Relaxed structures from a DFT study of gaseous TiI2; name: titanium diiodide

They can include metastable forms and fragments. An ion may have rearranged or come apart. Learned potentials proposed many of the starting structures.

The neutral form of TiI2 (2 I and 1 Ti atoms, triplet), relaxed in ωB97X-D3(BJ):
3
pbc="F F F"
Ti 0 0 0
I -2.163 0.413 1.348
I 2.163 -0.413 -1.348

The cation of TiI2 (2 I and 1 Ti atoms, charge +1, doublet), relaxed in ωB97X-D3(BJ):
3
pbc="F F F"
Ti -0.458 -0.161 -0.691
I -1.532 0.409 1.436
I 1.99 -0.248 -0.746

The anion of TiI2 (2 I and 1 Ti atoms, charge -1, quartet), relaxed in ωB97X-D3(BJ):
3
pbc="F F F"
Ti 0 0 0
I 1.312 0.955 2.177
I -1.312 -0.955 -2.177
